Relaxed point defects in SrSiO3 (P21/c)

Each is one defect in a periodic cell, named by the atoms that it adds and removes. Nearby atoms may have rearranged, and its site needn't be the most stable one. Unless it was free, the lattice is the bulk crystal's, which may come from another functional.

N in place of one O atom (NO47Si16Sr16, charge +1), loosely relaxed in r2SCAN:
80
Lattice="7.476 -6.0794 -0.0141 7.476 6.0794 -0.0141 1.3761 0 12.0139" pbc="T T T"
O 9.572 -3.394 0.491
O 2.696 -0.801 0.519
O 9.625 2.642 0.511
O 10.15 -0.778 0.56
Si 5.766 -2.545 1.076
Si 5.711 3.534 1.097
O 6.47 -1.103 1.168
O 6.461 4.952 1.207
Si 10.112 -2.133 1.408
Si 10.147 3.948 1.384
Sr 8.335 -5.479 1.513
Sr 8.316 0.588 1.549
O 6.492 -3.776 1.796
O 4.254 -2.494 1.831
O 11.687 -2.528 1.838
Sr 11.985 0.576 1.839
O 6.47 2.298 1.783
Sr 4.577 0.51 1.887
O 9.331 4.143 2.741
O 9.311 -1.949 2.775
O 2.615 1.061 3.241
O 10.046 1.226 3.3
O 12.835 -0.62 3.923
Sr 7.285 3.648 3.901
O 7.676 -5.541 4.098
Sr 7.322 -2.461 4.088
O 5.384 -0.666 4.241
O 7.669 0.527 4.157
Sr 3.56 -2.448 4.487
Sr 11.063 -2.396 4.487
Si 1.778 0.912 4.589
Si 9.207 1.003 4.643
Si 13.604 0.512 4.748
Si 6.163 0.558 4.919
O 5.503 2.026 4.858
O 12.988 1.985 4.884
O 9.213 -3.832 5.447
O 2.275 -0.375 5.511
O 9.834 -0.256 5.514
O 9.041 2.338 5.529
O 6.653 4.42 6.305
N 13.762 -0.071 6.37
O 6.517 0.362 6.535
O 7.18 -2.232 6.569
Si 2.7 -0.557 7.096
Si 10.196 -0.495 7.113
O 3.438 -1.972 7.206
O 10.885 -1.942 7.194
Si 7.107 -0.891 7.433
Sr 5.288 -3.586 7.491
Sr 5.223 2.418 7.492
Si 14.554 -0.788 7.659
O 3.393 0.713 7.774
O 10.967 0.72 7.819
Sr 9.038 -3.517 7.929
O 8.684 -0.484 7.878
O 8.681 5.382 7.897
Sr 9.136 2.414 8.093
O 6.301 -1.104 8.794
O 13.814 -1.204 8.966
O 7.023 -4.245 9.154
O 7.01 2.009 9.172
Sr 11.748 -0.57 10.118
Sr 4.299 -0.545 10.083
O 4.623 2.465 10.132
O 12.152 2.462 10.132
O 9.85 -2.353 10.207
O 9.911 3.732 10.239
Sr 8.041 -0.635 10.532
Si 6.256 -4.026 10.554
Si 6.215 2.115 10.558
Sr 8.103 5.406 10.663
O 9.888 -5.024 10.801
O 9.899 1.079 10.758
Si 10.599 -3.591 10.894
Si 10.657 2.486 10.913
O 13.672 0.72 11.409
O 6.192 0.759 11.4
O 6.83 -2.769 11.466
O 6.748 3.359 11.5

N in place of one O atom (NO47Si16Sr16, charge +3, atomic moments summing to 1.5 μB), loosely relaxed in r2SCAN:
80
Lattice="7.476 -6.0794 -0.0141 7.476 6.0794 -0.0141 1.3761 0 12.0139" pbc="T T T"
O 9.671 -3.354 0.483
O 10.256 -0.73 0.564
O 2.609 -0.578 0.606
O 9.451 2.915 0.643
Si 5.613 -2.412 1.053
Si 5.819 3.589 1.084
O 6.518 5.03 1.173
Sr 8.176 -5.247 1.257
O 6.425 -1.044 1.278
Si 10.217 -2.086 1.395
Si 2.616 -1.894 1.476
Sr 8.351 0.626 1.478
O 6.359 -3.684 1.674
O 11.781 -2.5 1.834
O 6.566 2.365 1.8
O 4.15 -2.35 1.893
Sr 4.6 0.696 1.896
Sr 12.075 0.517 1.963
O 9.377 -1.953 2.747
O 9.432 4.583 2.988
O 2.509 1.162 3.217
O 10.041 1.158 3.251
Sr 7.207 -2.361 3.595
Si 1.837 -0.049 3.968
O 15.169 0.159 4.029
O 7.635 0.454 4.118
Sr 7.231 3.46 4.108
O 5.353 -0.791 4.258
O 12.812 -0.819 4.285
Sr 11.006 -2.554 4.481
Si 9.208 0.863 4.59
O 13.126 1.879 4.592
Sr 11.168 3.362 4.559
Si 13.699 0.398 4.838
O 5.415 1.898 4.762
Si 6.122 0.466 4.872
O 2.417 -0.483 5.404
O 9.76 -0.423 5.467
O 9.15 2.19 5.477
O 8.09 -3.083 6.106
N 7.164 -2.259 6.317
O 6.51 0.322 6.491
O 14.072 0.346 6.452
O 7.14 3.801 6.556
Si 2.761 -0.621 7.028
O 10.761 -2.147 7.101
Si 10.156 -0.658 7.063
O 3.462 -2.065 7.161
Si 14.605 -0.919 7.377
Si 7.078 -0.824 7.462
Sr 5.302 2.462 7.502
Sr 12.699 2.255 7.594
O 3.532 0.626 7.677
O 8.647 -0.639 7.848
O 10.917 0.557 7.777
O 8.734 5.518 7.793
Sr 9.038 2.493 7.933
Sr 9.209 -3.828 8.334
O 6.235 -1.252 8.705
O 13.786 -1.024 8.745
O 7.067 1.852 9.208
O 6.998 -4.061 9.257
Sr 4.307 -0.534 10.091
Sr 11.804 -0.439 10.132
O 4.72 2.557 10.118
O 12.065 2.446 10.243
O 9.876 3.813 10.245
O 9.948 -2.224 10.251
Sr 8.062 -0.56 10.507
Sr 8.012 5.454 10.495
Si 6.205 -3.906 10.639
Si 6.278 2.105 10.578
O 9.934 -4.869 10.67
Si 10.724 -3.471 10.889
O 9.861 1.149 10.957
Si 10.561 2.591 11.013
O 6.174 0.765 11.442
O 6.639 -2.536 11.467
O 13.76 0.858 11.516
O 6.853 3.36 11.484

N in place of one O atom (NO47Si16Sr16, charge +2, atomic moments summing to 0.7 μB), loosely relaxed in r2SCAN:
80
Lattice="7.476 -6.0794 -0.0141 7.476 6.0794 -0.0141 1.3761 0 12.0139" pbc="T T T"
O 9.657 -3.34 0.465
O 10.247 -0.725 0.573
O 2.616 -0.584 0.607
O 9.461 2.912 0.652
Si 5.646 -2.398 1.07
Si 5.8 3.608 1.095
Sr 8.183 -5.241 1.247
O 6.429 -1.013 1.245
O 6.501 5.049 1.185
Si 10.199 -2.085 1.4
Si 2.629 -1.896 1.482
Sr 8.337 0.611 1.488
O 6.383 -3.672 1.694
O 11.762 -2.505 1.841
O 6.559 2.38 1.794
O 4.165 -2.345 1.892
Sr 4.612 0.688 1.921
Sr 12.07 0.539 1.984
O 9.354 -1.969 2.748
O 9.434 4.567 2.991
O 2.494 1.143 3.215
O 10.029 1.168 3.235
Sr 7.221 -2.468 3.751
Si 1.823 -0.067 3.97
O 15.156 0.132 4.023
O 7.648 0.483 4.141
Sr 7.234 3.407 4.125
O 5.341 -0.749 4.178
O 12.829 -0.929 4.275
Sr 10.959 -2.593 4.519
O 13.033 1.758 4.509
Si 9.228 0.874 4.594
Sr 11.207 3.386 4.575
Si 13.67 0.323 4.819
O 5.412 1.886 4.795
Si 6.126 0.447 4.89
O 2.405 -0.499 5.405
O 9.811 -0.399 5.463
O 9.188 2.207 5.476
O 8.146 -3.073 6.071
N 7.073 -2.26 6.248
O 14.028 0.303 6.434
O 6.505 0.279 6.503
O 7.15 3.775 6.575
Si 2.738 -0.604 7.037
O 10.857 -2.094 7.123
Si 10.182 -0.635 7.067
O 3.457 -2.036 7.189
Si 7.106 -0.944 7.411
Si 14.588 -0.935 7.378
Sr 12.758 2.296 7.548
Sr 5.321 2.419 7.496
O 3.497 0.66 7.662
O 8.676 -0.65 7.84
O 10.932 0.597 7.78
O 8.71 5.523 7.789
Sr 9.061 2.473 7.934
Sr 9.175 -3.732 8.24
O 6.275 -1.212 8.731
O 13.782 -1.021 8.755
O 7.085 1.904 9.233
O 6.999 -4.079 9.272
Sr 4.313 -0.525 10.071
Sr 11.799 -0.432 10.127
O 4.71 2.554 10.11
O 9.941 -2.212 10.236
O 12.072 2.484 10.251
O 9.873 3.83 10.265
Sr 8.044 -0.539 10.479
Sr 8.015 5.489 10.485
Si 6.206 -3.898 10.649
Si 6.271 2.132 10.589
O 9.922 -4.868 10.672
Si 10.706 -3.468 10.87
O 9.872 1.162 10.949
Si 10.568 2.605 11.02
O 6.667 -2.544 11.482
O 6.17 0.792 11.452
O 13.737 0.863 11.526
O 6.825 3.397 11.496

N in place of one O atom (NO47Si16Sr16, atomic moments summing to 0.7 μB), loosely relaxed in r2SCAN:
80
Lattice="7.476 -6.0794 -0.0141 7.476 6.0794 -0.0141 1.3761 0 12.0139" pbc="T T T"
O 9.598 -3.401 0.486
O 10.162 -0.782 0.542
O 9.602 2.676 0.491
O 2.691 -0.785 0.561
Si 5.728 -2.499 1.096
Si 5.729 3.577 1.098
O 6.444 -1.067 1.2
O 6.445 5.01 1.195
Si 10.122 -2.127 1.399
Si 10.124 3.95 1.406
Sr 8.32 -5.476 1.485
Sr 8.316 0.606 1.49
O 6.498 -3.742 1.743
O 6.49 2.336 1.763
O 4.23 -2.492 1.875
O 11.702 -2.497 1.851
Sr 4.587 0.556 1.915
Sr 12.061 0.566 1.911
O 9.299 -1.986 2.757
O 9.298 4.097 2.761
O 2.598 1.048 3.231
O 10.062 1.057 3.205
O 7.67 -5.547 4.115
Sr 7.312 -2.489 4.061
O 7.671 0.544 4.128
Sr 7.32 3.582 4.086
O 5.41 -0.708 4.226
O 12.868 -0.729 4.192
Sr 11.046 -2.454 4.475
Sr 3.574 -2.436 4.493
Si 1.774 0.902 4.586
Si 9.255 0.908 4.57
O 12.896 1.961 4.668
Si 13.619 0.535 4.833
O 5.447 1.964 4.789
Si 6.168 0.533 4.893
O 9.195 -3.833 5.43
O 9.224 2.247 5.436
O 2.287 -0.368 5.511
O 9.789 -0.367 5.477
O 7.115 -2.25 6.546
O 6.536 0.362 6.504
N 14.064 0.402 6.507
O 7.135 3.761 6.578
Si 2.691 -0.551 7.113
Si 10.163 -0.544 7.086
O 3.419 -1.975 7.195
O 10.866 -1.983 7.185
Si 14.575 -0.968 7.419
Si 7.076 -0.908 7.411
Sr 5.268 2.426 7.518
Sr 12.752 2.479 7.529
O 10.941 0.691 7.748
O 3.43 0.702 7.777
Sr 8.999 -3.596 7.906
O 8.659 -0.54 7.857
Sr 9.019 2.473 7.919
O 8.678 5.466 7.892
O 6.258 -1.066 8.771
O 13.716 -1.102 8.762
O 7.031 1.969 9.233
O 7.039 -4.095 9.252
Sr 4.272 -0.546 10.103
Sr 11.744 -0.549 10.083
O 4.625 2.486 10.135
O 12.101 2.48 10.122
O 9.842 -2.329 10.228
O 9.85 3.752 10.231
Sr 8.009 -0.603 10.496
Sr 8.007 5.477 10.505
Si 6.207 -3.95 10.601
Si 6.208 2.126 10.589
O 9.881 -5.007 10.793
O 9.879 1.075 10.788
Si 10.598 -3.574 10.891
Si 10.6 2.506 10.896
O 13.641 0.785 11.446
O 6.713 -2.664 11.504
O 6.162 0.783 11.451
O 6.732 3.401 11.501

N in place of one O atom (NO95Si32Sr32, charge -1), relaxed in r2SCAN:
160
Lattice="6.0999 0 -12.0281 7.476 -12.1587 -0.0141 -7.476 -12.1587 0.0141" pbc="T T T"
O 8.79 -19.03 -11.476
O 0.736 -15.576 -11.515
O 8.226 -15.574 -11.515
O 1.313 -12.964 -11.467
O 8.79 -12.953 -11.467
O 0.738 -9.486 -11.509
O 8.204 -9.481 -11.532
O 8.77 -6.866 -11.469
Si 4.347 -20.733 -10.954
Si 4.35 -14.677 -10.919
Si 4.34 -8.582 -10.905
Si 4.357 -2.505 -10.923
O 5.055 -19.296 -10.848
O 5.064 -13.244 -10.813
O 5.059 -7.151 -10.8
O 5.07 -1.071 -10.848
Si 1.263 -14.303 -10.601
Si 8.753 -14.294 -10.607
Si 1.261 -8.212 -10.598
Si 8.739 -8.215 -10.617
Sr 6.939 -17.651 -10.519
Sr -0.534 -11.566 -10.511
Sr 6.942 -11.563 -10.534
Sr 6.931 -5.472 -10.517
O 5.128 -21.973 -10.323
O 5.111 -15.918 -10.256
O 5.115 -3.75 -10.265
O 10.333 -14.664 -10.163
O 5.104 -9.826 -10.248
O 10.327 -8.572 -10.181
Sr 3.198 -17.693 -10.094
O 2.847 -14.671 -10.15
Sr 3.21 -11.621 -10.102
O 2.84 -8.574 -10.132
Sr 3.204 -5.514 -10.103
Sr 10.736 -11.58 -10.033
O 7.929 -8.072 -9.251
O 0.442 -14.158 -9.245
O 7.934 -14.146 -9.246
O 0.431 -8.056 -9.248
O 1.21 -17.191 -8.79
O 8.696 -17.186 -8.808
O 1.246 -11.14 -8.796
O 8.672 -11.11 -8.807
Sr 5.912 -20.784 -7.957
O -1.19 -11.585 -7.983
O 6.295 -17.679 -7.896
Sr -1.54 -14.593 -7.87
Sr 5.941 -14.649 -7.944
O 6.284 -11.624 -7.888
Sr 5.933 -8.563 -7.942
O 6.287 -5.54 -7.889
O 4.034 -18.941 -7.808
O 4.027 -12.87 -7.79
O 4.023 -6.782 -7.789
O 4.041 -0.707 -7.829
Sr 2.216 -20.685 -7.516
Sr 2.194 -14.587 -7.517
Sr 9.705 -14.565 -7.527
Si 0.368 -11.264 -7.462
Sr 2.191 -8.521 -7.528
O 4.033 -22.361 -7.38
Si 0.392 -17.329 -7.429
Si 7.88 -17.324 -7.446
Si 7.864 -11.251 -7.443
O 4.071 -16.268 -7.243
O 4.074 -10.192 -7.222
O 4.074 -4.103 -7.231
Si 4.79 -17.701 -7.136
Si -2.681 -11.619 -7.083
Si 4.782 -11.629 -7.12
Si 4.782 -5.539 -7.124
O 0.359 -15.986 -6.572
O 7.842 -15.977 -6.591
O 0.358 -9.896 -6.634
O 7.819 -9.904 -6.588
O 0.914 -18.603 -6.516
O 0.874 -12.529 -6.515
O 8.392 -12.517 -6.52
O 0.928 -6.438 -6.519
O 5.15 -17.869 -5.523
O 5.714 -14.427 -5.46
O 5.146 -11.809 -5.509
N -2.25 -11.712 -5.48
O -1.766 -8.321 -5.465
O 5.71 -8.34 -5.465
O 5.148 -5.72 -5.513
O -1.741 -14.46 -5.401
Si 1.283 -18.777 -4.904
O 2.051 -14.137 -4.857
Si 1.284 -12.723 -4.911
Si 8.755 -12.698 -4.907
Si 1.288 -6.629 -4.906
O 1.999 -20.21 -4.805
O 1.981 -8.074 -4.813
O 1.999 -1.97 -4.795
Si 5.669 -13.085 -4.596
Si -1.806 -13.046 -4.604
Si -1.801 -6.986 -4.596
Si 5.671 -6.996 -4.604
Sr 3.868 -15.82 -4.51
Sr -3.576 -9.796 -4.516
Sr 3.854 -9.733 -4.507
Sr 3.898 -3.618 -4.487
O 2.043 -11.465 -4.268
O 2.01 -23.61 -4.211
O 2.032 -17.532 -4.233
Sr 0.06 -9.761 -4.193
O 2.059 -5.393 -4.239
O -0.223 -18.8 -4.138
Sr 0.122 -15.687 -4.098
O -0.166 -12.825 -4.079
O 7.248 -12.727 -4.146
Sr 7.622 -9.663 -4.099
O -0.219 -6.614 -4.149
Sr 0.157 -3.604 -4.094
O -2.587 -13.292 -3.201
O 4.852 -13.232 -3.235
O 4.852 -7.153 -3.246
O -2.611 -7.119 -3.231
O -1.828 -16.315 -2.754
O 5.642 -16.26 -2.792
O 5.625 -10.195 -2.794
O -1.831 -10.161 -2.743
Sr 2.876 -18.81 -1.936
O -4.237 -15.757 -1.864
O 3.241 -15.763 -1.876
Sr -4.58 -12.721 -1.931
Sr 2.862 -12.711 -1.916
O -4.244 -9.664 -1.857
O 3.225 -9.676 -1.886
Sr 2.873 -6.643 -1.926
O 0.964 -20.577 -1.762
O 0.985 -14.506 -1.753
O 0.967 -8.411 -1.767
O 0.98 -2.339 -1.775
Sr -0.861 -18.824 -1.522
Sr -0.856 -12.776 -1.531
Sr 6.623 -12.761 -1.514
Sr -0.852 -6.705 -1.52
Si -2.658 -16.126 -1.408
Si 4.825 -16.119 -1.431
Si -2.663 -10.024 -1.399
Si 4.808 -10.033 -1.433
O 1.022 -23.255 -1.202
O 1.028 -17.184 -1.189
O 1.015 -11.099 -1.197
O 1.016 -5.015 -1.214
Si 1.731 -21.82 -1.104
Si 1.744 -15.75 -1.096
Si 1.721 -9.66 -1.116
Si 1.735 -3.583 -1.111
O 4.773 -11.366 -0.557
O -2.688 -5.306 -0.56
O -2.715 -17.464 -0.54
O -2.123 -14.854 -0.499
O 5.35 -14.846 -0.519
O -2.703 -11.373 -0.546
O -2.148 -8.749 -0.482
O 5.328 -8.737 -0.546
